Relaxed surfaces of NaNd3MnTi3O12 (P1)

Miller indices refer to the conventional cell with roughly a = 5.5 Å, b = 5.7 Å, c = 7.9 Å, alpha = 89.9°, beta = 89.8°, gamma = 89.9°. A slab's termination, or an adsorbate's site, needn't be the most stable one. Unless it was free, the lattice is the bulk crystal's, which may come from another functional.

A (001) slab (4 Mn, 4 Na, 12 Nd, 48 O and 12 Ti atoms, net moment 0.7 μB), relaxed in r2SCAN with the first 32 atoms held:
80
Lattice="5.4491 0 0 -0.0422 11.2064 0 0 0 29.5102" pbc="T T F"
Ti 0.063 2.617 11.938
Ti 0.042 8.22 11.938
Ti 2.833 5.51 12.027
Ti 2.812 11.113 12.027
O 3.815 1.6 12.241
O 3.794 7.203 12.241
O 4.248 4.297 12.266
O 4.226 9.9 12.266
O 2.265 5.367 13.776
O 2.244 10.97 13.776
Na 0.013 0.04 13.947
O 0.442 2.558 13.862
Na -0.008 5.643 13.947
O 0.421 8.161 13.862
Nd 2.815 3.021 13.952
Nd 2.794 8.624 13.952
O 3.825 1.684 15.604
O 4.378 4.266 15.559
O 3.804 7.288 15.604
O 4.357 9.869 15.559
Ti 0.005 2.664 15.747
Ti -0.016 8.267 15.747
Mn 2.729 5.531 15.779
Mn 2.708 11.134 15.779
O 1.531 3.812 16.193
O 1.51 9.415 16.193
O 1.089 1.163 16.283
O 1.068 6.766 16.283
Nd 2.669 2.433 17.75
Nd 0.047 5.212 17.713
Nd 2.648 8.036 17.75
Nd 0.025 10.816 17.713
O 4.051 1.374 7.925
O 4.213 9.608 7.872
O 4.173 4.11 7.967
O 4.062 6.841 8.026
Mn 2.707 10.986 7.986
Ti 5.31 2.613 8.148
Mn 2.739 5.393 8.066
Ti 5.309 8.215 8.146
O 1.23 1.243 8.429
O 1.429 3.967 8.399
O 1.315 6.751 8.378
O 1.359 9.465 8.447
Nd 0.024 5.32 9.797
Nd 0.023 10.901 9.821
Nd 2.646 2.485 9.861
Nd 2.634 8.064 9.875
O 5.029 2.765 10.036
O 5.004 8.33 10.039
O 3.106 5.555 10.135
O 3.116 11.17 10.102
O 1.132 1.138 11.508
O 1.116 6.751 11.52
O 1.508 3.843 11.604
O 1.48 9.461 11.588
O 3.2 0.014 17.915
O 5.033 2.813 17.858
O 3.179 5.618 17.915
O 5.012 8.416 17.858
O 1.167 1.099 19.405
O 1.146 6.702 19.405
O 1.59 3.859 19.477
O 1.569 9.462 19.477
Ti 5.383 2.716 19.817
Ti 2.723 5.568 19.816
Ti 5.362 8.319 19.817
Ti 2.702 11.172 19.816
O 3.785 1.612 20.048
O 4.287 4.303 20.035
O 3.764 7.215 20.048
O 4.266 9.906 20.035
Na 0.099 0.163 21.424
Na 0.078 5.766 21.424
Nd 2.594 3.043 21.502
Nd 2.573 8.646 21.502
O 0.385 2.591 21.652
O 2.4 5.318 21.672
O 0.363 8.194 21.652
O 2.378 10.921 21.672

A (001) slab (4 Mn, 4 Na, 12 Nd, 48 O and 12 Ti atoms, net moment 0.6 μB), relaxed in r2SCAN with the first 32 atoms held:
80
Lattice="5.4491 0 0 -0.0422 11.2064 0 0 0 29.6078" pbc="T T F"
O 5 2.82 11.842
O 4.979 8.423 11.842
O 3.186 0.024 11.88
O 3.165 5.628 11.88
O 1.128 1.147 13.318
O 1.106 6.75 13.318
O 1.505 3.88 13.377
O 1.484 9.484 13.377
Ti 0.042 2.627 13.721
Ti 0.021 8.23 13.721
Ti 2.812 5.52 13.809
Ti 2.791 11.123 13.809
O 3.793 1.61 14.024
O 4.226 4.307 14.049
O 3.772 7.213 14.024
O 4.205 9.91 14.049
O 0.42 2.568 15.644
O 2.243 5.377 15.559
O 0.399 8.171 15.644
O 2.222 10.98 15.559
Na 5.441 0.05 15.73
Nd 2.793 3.031 15.734
Na 5.42 5.653 15.73
Nd 2.772 8.634 15.734
O 4.357 4.276 17.341
O 4.335 9.879 17.341
O 3.804 1.695 17.386
O 3.782 7.298 17.386
Ti 5.433 2.674 17.53
Ti 5.412 8.277 17.53
Mn 2.708 5.541 17.562
Mn 2.687 11.144 17.562
O 2.463 5.275 7.777
O 2.442 10.872 7.782
O 0.406 2.558 7.887
O 0.381 8.162 7.888
Nd 2.655 3.096 8.032
Nd 2.632 8.692 8.033
Na 0.183 0.099 8.078
Na 0.162 5.707 8.075
O 3.773 1.744 9.613
O 4.427 4.327 9.608
O 3.751 7.348 9.617
O 4.405 9.932 9.611
Ti 5.429 2.672 9.663
Mn 2.769 5.56 9.706
Ti 5.407 8.276 9.666
Mn 2.749 11.16 9.707
O 1.579 3.789 10.125
O 1.558 9.392 10.127
O 1.085 1.139 10.234
O 1.063 6.743 10.235
Nd 2.665 2.425 11.722
Nd 0.057 5.203 11.674
Nd 2.644 8.029 11.724
Nd 0.036 10.806 11.675
O 1.495 3.842 18.034
O 1.471 9.445 18.031
O 1.089 1.193 18.122
O 1.074 6.796 18.121
Nd 0.071 5.241 19.549
Nd 0.041 10.842 19.548
Nd 2.593 2.458 19.603
O 4.968 2.79 19.633
Nd 2.572 8.07 19.603
O 4.946 8.389 19.631
O 3.144 5.573 19.661
O 3.113 11.171 19.659
O 1.176 1.217 21.192
O 1.45 4.019 21.178
O 1.156 6.821 21.187
O 1.416 9.616 21.183
Ti 5.299 2.58 21.428
Ti 2.827 5.391 21.444
Ti 5.281 8.186 21.428
Ti 2.794 10.988 21.449
O 3.879 1.463 21.748
O 4.208 4.254 21.764
O 3.853 7.063 21.758
O 4.179 9.853 21.76

A (001) slab (4 Mn, 4 Na, 12 Nd, 48 O and 12 Ti atoms, net moment 0.7 μB), relaxed in r2SCAN with the first 32 atoms held:
80
Lattice="5.4491 0 0 -0.0422 11.2064 0 0 0 29.6078" pbc="T T F"
O 5 2.82 11.842
O 4.979 8.423 11.842
O 3.186 0.024 11.88
O 3.165 5.628 11.88
O 1.128 1.147 13.318
O 1.106 6.75 13.318
O 1.505 3.88 13.377
O 1.484 9.484 13.377
Ti 0.042 2.627 13.721
Ti 0.021 8.23 13.721
Ti 2.812 5.52 13.809
Ti 2.791 11.123 13.809
O 3.793 1.61 14.024
O 4.226 4.307 14.049
O 3.772 7.213 14.024
O 4.205 9.91 14.049
O 0.42 2.568 15.644
O 2.243 5.377 15.559
O 0.399 8.171 15.644
O 2.222 10.98 15.559
Na 5.441 0.05 15.73
Nd 2.793 3.031 15.734
Na 5.42 5.653 15.73
Nd 2.772 8.634 15.734
O 4.357 4.276 17.341
O 4.335 9.879 17.341
O 3.804 1.695 17.386
O 3.782 7.298 17.386
Ti 5.433 2.674 17.53
Ti 5.412 8.277 17.53
Mn 2.708 5.541 17.562
Mn 2.687 11.144 17.562
O 2.451 5.157 7.657
O 0.393 2.522 7.896
O 0.371 8.228 7.904
O 2.434 10.989 7.929
Nd 2.653 3.024 8.02
Na 0.177 5.665 7.994
Nd 2.618 8.767 8.078
Na 0.157 0.133 8.169
O 4.466 4.329 9.592
Mn 2.754 5.556 9.623
O 3.709 7.378 9.594
O 4.312 9.968 9.637
O 3.819 1.734 9.664
Ti 5.434 2.708 9.668
Ti 5.393 8.252 9.69
Mn 2.757 11.178 9.803
O 1.598 3.776 10.125
O 1.163 1.102 10.24
O 1.015 6.748 10.21
O 1.507 9.396 10.155
Nd 2.673 2.452 11.742
Nd 0.049 5.2 11.686
Nd 2.641 8.007 11.734
Nd 0.043 10.813 11.697
O 1.486 3.843 18.039
O 1.466 9.447 18.037
O 1.097 1.191 18.114
O 1.075 6.795 18.115
Nd 2.59 2.482 19.617
O 4.979 2.754 19.625
Nd 0.063 5.263 19.566
Nd 2.569 8.085 19.617
O 4.957 8.359 19.625
Nd 0.042 10.866 19.566
O 3.124 5.546 19.65
O 3.103 11.149 19.65
O 1.234 1.185 21.177
O 1.398 3.985 21.176
O 1.212 6.789 21.177
O 1.377 9.588 21.176
Ti 5.304 2.612 21.414
Ti 2.8 5.416 21.427
Ti 5.283 8.215 21.414
Ti 2.779 11.019 21.427
O 3.958 1.358 21.748
O 4.134 4.147 21.731
O 3.937 6.962 21.748
O 4.113 9.751 21.731

A (1-12) slab (8 Mn, 8 Na, 24 Nd, 96 O and 24 Ti atoms), relaxed in r2SCAN with the first 64 atoms held:
160
Lattice="11.0255 0 0 -0.3404 15.6577 0 0 0 26.9824" pbc="T T F"
O 2.698 0.108 11.591
O 2.527 7.937 11.591
Nd 0.068 7.688 11.982
Nd -0.102 15.517 11.982
O 7.909 0.04 12.061
Na 5.449 0.116 12.143
Ti 8.154 1.902 12.113
Nd 0.136 3.679 12.054
Ti 8.206 5.793 12.102
Na 5.279 7.944 12.143
O 7.738 7.869 12.061
Ti 7.984 9.731 12.113
Nd -0.035 11.508 12.054
Ti 8.036 13.621 12.102
Ti 2.844 1.943 12.163
O 8.712 3.986 12.206
Mn 2.698 5.896 12.178
Ti 2.674 9.772 12.163
O 8.542 11.815 12.206
Mn 2.528 13.724 12.178
Nd 5.227 4.094 12.272
Nd 5.057 11.923 12.272
O 2.69 3.838 12.543
O 2.519 11.667 12.543
O 1.196 1.662 13.188
O 1.026 9.491 13.188
O 6.67 2.41 13.285
O 4.426 6.14 13.277
O 9.677 6.305 13.277
O 6.499 10.239 13.285
O 4.256 13.969 13.277
O 9.507 14.134 13.277
O 4.018 1.587 13.664
O 9.292 1.757 13.709
O 7.093 5.643 13.705
O 1.401 6.374 13.714
O 3.847 9.416 13.664
O 9.121 9.586 13.709
O 6.923 13.472 13.705
O 1.231 14.203 13.714
O 10.881 4.071 14.35
O 10.711 11.9 14.35
Nd 8.422 3.823 14.741
Nd 8.252 11.652 14.741
O 5.066 4.003 14.819
Nd 8.319 7.642 14.813
O 4.896 11.832 14.819
Nd 8.149 15.471 14.813
Ti 5.534 1.927 14.861
Mn 0.026 2.03 14.936
Na 2.607 4.079 14.901
Ti 0.002 5.906 14.921
Ti 5.312 5.865 14.872
Ti 5.364 9.756 14.861
Mn -0.144 9.859 14.936
Na 2.436 11.908 14.901
Ti -0.168 13.735 14.921
Ti 5.142 13.694 14.872
O 6.04 0.12 14.964
Nd 2.555 0.229 15.031
O 5.87 7.949 14.964
Nd 2.385 8.057 15.031
O -0.153 7.801 15.302
O -0.323 15.63 15.302
O 9.424 1.591 8.384
O 3.574 1.741 8.368
O 1.61 5.697 8.424
O 7.263 5.954 8.435
O 9.254 9.42 8.385
O 3.404 9.57 8.368
O 1.439 13.526 8.424
O 7.093 13.783 8.435
O 5.303 3.984 8.818
O 5.133 11.813 8.817
Na 8.236 3.85 9.098
Na 8.066 11.679 9.097
Nd 2.929 3.747 9.243
Nd 2.759 11.576 9.243
Mn 5.418 1.957 9.301
Nd 2.841 7.64 9.325
Mn 5.247 9.786 9.301
Nd 2.67 15.469 9.325
Ti 10.798 1.856 9.436
O 10.678 3.911 9.363
Ti 0.112 5.722 9.421
Ti 5.757 5.684 9.37
O 5.427 7.666 9.419
Ti 10.628 9.685 9.436
O 10.508 11.74 9.363
Ti 5.587 13.512 9.37
Ti -0.058 13.551 9.421
O 5.257 15.495 9.419
O 0.458 0.031 9.466
Nd 8.082 0.041 9.509
O 0.288 7.86 9.466
Nd 7.912 7.87 9.509
O 3.903 5.59 10.374
O 3.732 13.418 10.374
O 7.239 2.134 10.491
O 1.508 2.362 10.528
O 9.362 6.269 10.549
O 7.068 9.963 10.491
O 1.337 10.191 10.528
O 9.192 14.098 10.549
O 4.289 2.365 11.009
O 6.664 5.459 11.006
O 0.952 5.621 11.026
O 4.119 10.194 11.009
O 6.494 13.288 11.006
O 0.782 13.45 11.026
O 9.929 1.701 11.06
O 9.758 9.529 11.06
O 1.718 2.247 15.972
O 7.02 2.52 16.05
O 9.363 5.652 16.025
O 3.876 6.335 15.964
O 1.548 10.075 15.972
O 6.85 10.349 16.05
O 9.193 13.481 16.025
O 3.706 14.164 15.964
O 1.193 5.522 16.326
O 1.022 13.351 16.326
O 4.453 1.807 16.423
O 4.283 9.636 16.423
O 9.634 2.413 16.518
O 9.464 10.242 16.518
O 6.461 5.735 16.555
O 6.29 13.564 16.555
O 8.115 0.162 17.434
O 7.944 7.99 17.434
Nd 5.293 3.921 17.544
Nd 5.319 7.762 17.506
Nd 5.123 11.75 17.544
Nd 5.148 15.591 17.506
O 2.682 0.138 17.581
Ti 2.383 2.069 17.616
Ti 8.014 2.133 17.583
Mn 8.139 5.915 17.621
O 2.512 7.967 17.581
Ti 2.213 9.898 17.616
Ti 7.843 9.962 17.583
Mn 7.969 13.744 17.621
O 3.013 3.856 17.746
O 2.843 11.685 17.746
Na 0.148 0.067 17.767
Nd 10.849 4.1 17.753
Na -0.023 7.896 17.767
Nd 10.679 11.929 17.753
Ti 2.579 5.922 17.851
Ti 2.409 13.75 17.851
O 8.433 4.013 18.212
O 8.263 11.842 18.212
O 6.398 2.042 18.509
O 0.877 2.208 18.538
O 6.228 9.871 18.509
O 0.707 10.037 18.538
O 4.312 5.989 18.59
O 4.142 13.818 18.59
O 1.176 5.743 18.892
O 1.006 13.571 18.892

A (100) slab (4 Mn, 4 Na, 12 Nd, 48 O and 12 Ti atoms), relaxed in r2SCAN with the first 32 atoms held:
80
Lattice="9.597 0 0 -3.0659 9.1066 0 0 0 25.9947" pbc="T T F"
O 0.039 0.299 11.234
O 3.304 4.852 11.234
Nd 4.978 0.369 11.638
Nd -1.354 4.922 11.638
Mn 4.836 3.554 11.705
Mn -1.495 8.107 11.705
Ti 8.13 1.205 11.798
Nd 1.549 2.106 11.776
Ti 1.799 5.758 11.798
Nd 4.814 6.659 11.776
O 6.5 2.244 12.146
O 0.169 6.797 12.146
O 3.67 2.233 12.786
O 0.987 4.262 12.766
O 6.936 6.787 12.786
O 4.252 8.815 12.766
O -0.565 2.057 13.209
O 2.701 6.611 13.209
O 2.129 0.165 13.348
O 5.395 4.718 13.348
O 4.84 0.002 13.971
O -1.491 4.556 13.971
Ti 3.216 1.361 14.419
Na 3.282 4.543 14.413
Ti 6.481 5.915 14.419
Na -3.049 9.096 14.413
Nd 6.594 2.698 14.476
Ti 0.148 3.62 14.466
Nd 0.262 7.252 14.476
Ti 3.414 8.173 14.466
O 1.745 2.549 14.85
O 5.011 7.102 14.85
O 3.315 8.976 7.707
O -0.098 8.985 7.942
O 5.721 4.217 8.026
O 2.341 6.342 8.025
O -0.679 2.057 8.085
Nd 6.625 1.946 8.482
O -1.219 4.793 8.543
Ti 3.337 7.572 8.795
Na 3.413 4.445 8.854
Nd 0.178 6.817 8.915
Ti 6.469 5.462 9.007
Na 6.23 8.958 9.019
Ti 3.021 1.197 9.083
Ti -0.048 3.361 9.076
O 5.04 6.82 9.21
O 1.762 2.576 9.311
O 4.587 1.958 9.683
O -1.884 6.843 10.018
O 7.096 0.525 10.267
O 0.735 5.008 10.282
O 2.314 7.414 10.474
O 2.807 0.274 10.636
O 6.128 4.734 10.637
O -0.781 2.812 10.656
O 7.124 0.577 15.527
O 0.795 5.132 15.528
O 4.522 2.198 15.573
O -1.808 6.75 15.575
O -0.772 2.804 15.909
O 2.49 7.355 15.902
O 2.738 0.141 16.02
O 5.997 4.692 16.025
Ti 7.887 1.127 17.177
Nd 1.615 2.256 17.2
Ti 1.553 5.682 17.178
Nd 4.883 6.806 17.201
Nd 4.742 0.209 17.271
Mn 4.788 3.41 17.265
Nd -1.592 4.758 17.272
Mn -1.541 7.963 17.266
O 0.076 0.533 17.367
O 3.338 5.088 17.368
O 6.873 2.583 17.699
O 0.542 7.143 17.697
O 0.706 4.309 18.017
O 3.973 8.859 18.014
O 3.649 2.007 18.16
O 6.915 6.559 18.162

A (11-2) slab (8 Mn, 8 Na, 24 Nd, 96 O and 24 Ti atoms, net moment 0.5 μB), relaxed in r2SCAN with the first 64 atoms held:
160
Lattice="11.0673 0 0 -0.2972 15.5997 0 0 0 26.2121" pbc="T T F"
O 2.545 7.712 11.195
O 2.397 15.512 11.195
Ti 2.904 1.754 11.641
O 7.805 3.734 11.604
Nd 5.383 4.013 11.615
Mn 2.78 5.707 11.637
O 8.677 7.581 11.632
Ti 2.756 9.554 11.641
O 7.656 11.534 11.604
Nd 5.234 11.813 11.615
Mn 2.631 13.507 11.637
O 8.529 15.381 11.632
Ti 8.345 5.656 11.75
Na 5.359 7.724 11.655
Ti 8.196 13.456 11.75
Na 5.211 15.524 11.655
Ti 8.338 1.86 11.796
Nd 0.247 3.563 11.807
Nd 0.08 7.399 11.765
Ti 8.19 9.66 11.796
Nd 0.099 11.363 11.807
Nd -0.069 15.199 11.765
O 2.765 3.638 12.167
O 2.617 11.438 12.167
O 9.919 5.379 12.739
O 9.77 13.179 12.739
O 6.896 1.334 12.819
O 1.113 1.516 12.832
O 6.748 9.134 12.819
O 0.964 9.316 12.832
O 4.395 5.976 12.935
O 4.246 13.776 12.935
O 3.826 1.448 13.306
O 9.486 1.995 13.277
O 7.207 5.856 13.335
O 1.455 6.054 13.311
O 3.677 9.248 13.306
O 9.338 9.794 13.277
O 7.059 13.656 13.335
O 1.306 13.854 13.311
O 5.398 3.756 13.953
O 5.249 11.556 13.953
Nd 8.235 0.057 14.373
Mn 5.632 1.751 14.395
O 0.462 3.625 14.39
Na 8.212 3.768 14.413
Ti 5.608 5.598 14.399
O 10.509 7.578 14.362
Nd 8.087 7.856 14.373
Mn 5.483 9.55 14.395
O 0.314 11.425 14.39
Na 8.063 11.568 14.413
Ti 5.459 13.397 14.399
O 10.36 15.378 14.362
Ti 0.13 1.7 14.508
Nd 2.932 3.443 14.523
Ti -0.019 9.5 14.508
Nd 2.783 11.242 14.523
Ti -0.025 5.703 14.554
Nd 2.951 7.407 14.565
Ti -0.174 13.503 14.554
Nd 2.802 15.207 14.565
O 5.469 7.481 14.925
O 5.321 15.281 14.925
O 9.337 1.66 7.98
O 1.712 5.902 7.971
O 9.189 9.459 7.98
O 1.563 13.701 7.971
O 3.976 1.797 8.081
O 7.344 5.738 8.081
O 3.827 9.597 8.08
O 7.196 13.537 8.081
O 10.843 3.906 8.551
O 10.695 11.706 8.551
Na 2.764 3.773 8.658
Na 2.616 11.572 8.657
O 5.346 7.615 8.835
O 5.198 15.415 8.835
Mn -0.009 1.863 8.928
Nd 2.896 7.576 8.922
Mn -0.158 9.662 8.928
Nd 2.749 15.375 8.922
Nd 8.433 3.562 8.99
O 5.922 3.674 9.044
Ti 0.255 5.617 8.966
Nd 8.284 11.361 8.99
O 5.774 11.474 9.044
Ti 0.106 13.417 8.966
Ti 5.433 1.863 9.084
Ti 5.816 5.791 9.066
Nd 8.438 7.64 9.095
Ti 5.285 9.663 9.084
Ti 5.668 13.591 9.066
Nd 8.289 15.44 9.095
O 10.906 7.54 9.267
O 10.757 15.34 9.267
O 4.033 5.451 9.87
O 3.884 13.251 9.87
O 7.287 1.571 9.984
O 7.138 9.37 9.984
O 9.325 5.494 10.11
O 9.177 13.294 10.11
O 1.678 2.121 10.153
O 1.53 9.92 10.152
O 9.88 2.175 10.641
O 1.02 5.429 10.619
O 9.731 9.975 10.641
O 0.871 13.229 10.619
O 4.568 1.948 10.728
O 6.61 5.939 10.693
O 4.42 9.748 10.728
O 6.462 13.739 10.693
O 1.775 1.457 15.479
O 9.617 5.164 15.539
O 1.627 9.258 15.479
O 9.469 12.964 15.539
O 7.276 2.037 15.565
O 3.865 5.374 15.554
O 7.127 9.838 15.565
O 3.717 13.174 15.554
O 1.198 5.875 16.025
O 1.05 13.676 16.025
O 10.053 1.823 16.105
O 6.565 5.348 16.12
O 9.903 9.623 16.106
O 6.416 13.148 16.12
O 4.345 2.145 16.269
O 4.198 9.943 16.269
O 8.082 7.589 16.814
O 7.935 15.388 16.814
Ti 8.242 1.744 17.066
Ti 2.964 5.516 17.145
O 3.094 7.559 17.14
Ti 8.093 9.545 17.065
Ti 2.814 13.316 17.145
O 2.946 15.361 17.14
Ti 2.558 1.599 17.179
O 2.392 3.743 17.178
Nd 10.982 3.842 17.204
Mn 8.538 5.609 17.209
Nd 5.635 7.399 17.235
Ti 2.41 9.398 17.18
O 2.244 11.543 17.177
Nd 10.834 11.64 17.204
Mn 8.39 13.408 17.209
Nd 5.486 15.198 17.235
Nd 5.811 3.551 17.358
Na 10.882 7.544 17.421
Nd 5.661 11.351 17.358
Na 10.732 15.343 17.419
O 8.332 3.507 17.616
O 8.182 11.308 17.616
O 6.66 1.504 18.151
O 1.16 1.645 18.177
O 4.475 5.42 18.164
O 10.191 5.554 18.245
O 6.511 9.304 18.152
O 1.011 9.447 18.177
O 4.325 13.221 18.164
O 10.042 13.353 18.245

A (010) slab (4 Mn, 4 Na, 12 Nd, 48 O and 12 Ti atoms), relaxed in r2SCAN with the first 32 atoms held:
80
Lattice="5.4491 0 0 -0.0426 15.5973 0 0 0 26.336" pbc="T T F"
Na 0.035 0.042 11.593
O 3.207 3.991 11.614
Na 0.013 7.841 11.593
O 3.185 11.789 11.614
Mn 2.771 1.874 11.708
Ti 2.854 5.92 11.724
Mn 2.75 9.672 11.708
Ti 2.833 13.719 11.724
O 2.286 7.669 11.87
O 2.264 15.468 11.87
Nd 0.089 3.808 12.029
Nd 0.067 11.606 12.029
O 4.268 6.158 12.937
O 4.247 13.957 12.937
O 4.42 1.652 12.973
O 4.399 9.451 12.973
O 1.573 2.285 13.428
O 1.547 5.486 13.363
O 1.552 10.084 13.428
O 1.526 13.285 13.363
Nd 2.857 0.043 14.216
Nd 2.836 7.842 14.216
O 5.042 3.95 14.422
O 5.021 11.748 14.422
Ti 0.047 1.838 14.575
Ti 0.084 5.828 14.617
Ti 0.026 9.637 14.575
Ti 0.063 13.627 14.617
O 0.463 7.751 14.679
O 0.441 15.55 14.679
Nd 2.711 3.841 14.808
Nd 2.69 11.639 14.808
O 1.54 2.059 7.886
O 1.518 9.857 7.886
O 1.571 5.745 7.98
O 1.55 13.544 7.98
Nd 2.501 0.037 8.759
O 4.99 3.952 8.756
Nd 2.48 7.836 8.759
O 4.969 11.75 8.756
Ti 0.078 2.023 9.001
Ti 0.057 9.822 9.001
Ti 0.114 5.796 9.083
O 0.194 7.787 9.052
Ti 0.092 13.594 9.083
O 0.173 15.586 9.052
Nd 2.667 3.885 9.173
Nd 2.646 11.683 9.173
O 3.737 1.766 9.693
O 3.716 9.564 9.693
O 3.705 6.093 9.932
O 3.684 13.892 9.932
O 1.076 2.337 10.492
O 1.055 10.136 10.492
O 1.099 5.426 10.572
O 1.078 13.225 10.572
O 3.852 1.739 15.515
O 3.792 6.088 15.507
O 3.831 9.538 15.515
O 3.77 13.887 15.507
O 1.129 5.44 16.039
O 1.107 13.239 16.039
O 1.149 2.314 16.097
O 1.128 10.113 16.097
O 2.992 3.993 17.227
Ti 3.074 5.995 17.241
O 2.971 11.792 17.227
Ti 3.053 13.793 17.241
Mn 2.885 1.802 17.352
O 2.39 7.672 17.414
Mn 2.864 9.601 17.352
O 2.369 15.471 17.414
Na 0.147 0.098 17.594
Nd 5.379 3.759 17.592
Na 0.125 7.897 17.594
Nd 5.358 11.557 17.592
O 4.552 5.923 18.181
O 4.531 13.721 18.181
O 4.479 1.927 18.347
O 4.457 9.726 18.347

A (11-1) slab (6 Mn, 6 Na, 18 Nd, 72 O and 18 Ti atoms), relaxed in r2SCAN with the first 46 atoms held:
120
Lattice="9.6089 0 0 3.1101 14.1847 0 0 0 26.5729" pbc="T T F"
O 6.388 5.152 11.254
O 3.139 12.244 11.254
O 3.724 5.65 11.625
O 10.084 12.742 11.625
O 9.086 6.241 11.825
O 5.836 13.333 11.825
Ti 6.633 0.504 11.945
Ti 3.383 7.596 11.945
O 0.687 1.827 11.97
O 6.186 2.409 11.95
Ti 4.883 4.108 11.964
O 7.046 8.919 11.97
O 2.936 9.501 11.95
Ti 11.243 11.2 11.964
O 3.545 2.946 12.477
O 9.904 10.039 12.477
Nd 8.37 3.157 12.855
Nd 6.789 6.792 12.924
Nd 5.121 10.249 12.855
Nd 3.54 13.884 12.924
O 5.108 0.048 13.091
O 10.554 4.451 13.094
O 1.858 7.14 13.091
O 7.305 11.543 13.094
O 7.83 0.714 13.379
O 4.58 7.806 13.379
Mn 1.825 2.643 13.575
Ti 9.873 6.16 13.595
Mn 8.185 9.736 13.575
Ti 6.624 13.252 13.595
O 5.403 4.47 13.732
O 11.763 11.563 13.732
O 2.488 0.672 14.061
O 8.848 7.764 14.061
O 8.067 5.108 14.158
O 4.817 12.2 14.158
Nd 4.775 2.077 14.366
Na 3.258 5.465 14.419
Nd 11.135 9.17 14.366
Na 9.618 12.557 14.419
O 9.661 2.241 14.748
O 6.412 9.334 14.748
O 6.998 2.739 15.119
O 3.748 9.831 15.119
O 2.75 3.33 15.319
O 9.11 10.422 15.319
O 4.267 1.828 8.014
O 10.626 8.92 8.014
O 6.828 0.694 8.135
O 3.579 7.786 8.135
O 6.668 4.755 8.318
O 3.419 11.847 8.318
O 3.022 5.019 8.387
O 9.382 12.111 8.386
Ti 5.107 0.235 8.458
Ti 1.858 7.327 8.458
Mn 8.151 5.912 8.707
O 10.075 6.062 8.675
Mn 4.901 13.005 8.707
O 6.826 13.155 8.675
Ti 3.332 3.297 8.753
Ti 9.692 10.389 8.753
O 0.611 0.443 9.134
O 6.971 7.535 9.134
Nd 5.016 6.08 9.32
Nd 11.376 13.172 9.32
Nd 6.747 2.796 9.435
Nd 3.498 9.889 9.435
O 1.911 2.855 9.776
O 8.271 9.947 9.776
O 4.601 3.607 9.995
O 10.96 10.699 9.995
Ti 9.864 1.867 10.209
O 8.907 3.481 10.23
Ti 6.615 8.96 10.209
O 5.658 10.573 10.23
O 5.342 0.325 10.293
O 2.093 7.417 10.293
O 8.1 0.975 10.695
Nd 1.261 5.1 10.724
O 4.85 8.068 10.695
Nd 7.62 12.192 10.724
Na 3.304 1.23 11.084
Na 9.664 8.322 11.084
Ti 8.138 1.164 15.44
O 6.204 6.601 15.439
Ti 4.888 8.256 15.44
O 12.564 13.694 15.439
Ti 6.621 4.679 15.536
Ti 3.372 11.771 15.536
O 10.273 5.979 15.598
O 7.024 13.072 15.598
O 3.526 7.09 15.909
O 9.885 14.182 15.909
Nd 2.004 0.25 16.289
Nd 8.364 7.342 16.289
Nd 9.929 3.743 16.489
Nd 6.68 10.835 16.489
O 4.242 1.522 16.626
O 10.602 8.615 16.626
O 5.175 4.172 16.716
O 11.534 11.264 16.716
O 7.857 4.971 16.892
O 4.607 12.063 16.892
Ti 3.317 3.209 17.01
Ti 9.676 10.301 17.01
O 8.606 1.549 17.146
Mn 1.841 6.807 17.11
O 5.356 8.642 17.146
Mn 8.2 13.9 17.11
O 1.82 2.23 17.55
O 2.647 4.833 17.617
O 8.18 9.322 17.55
O 9.007 11.926 17.617
Na 6.426 2.368 17.718
Na 3.176 9.461 17.718
Nd 4.594 6.351 17.856
Nd 10.953 13.443 17.856
O 6.186 0.317 18.634
O 2.937 7.409 18.634
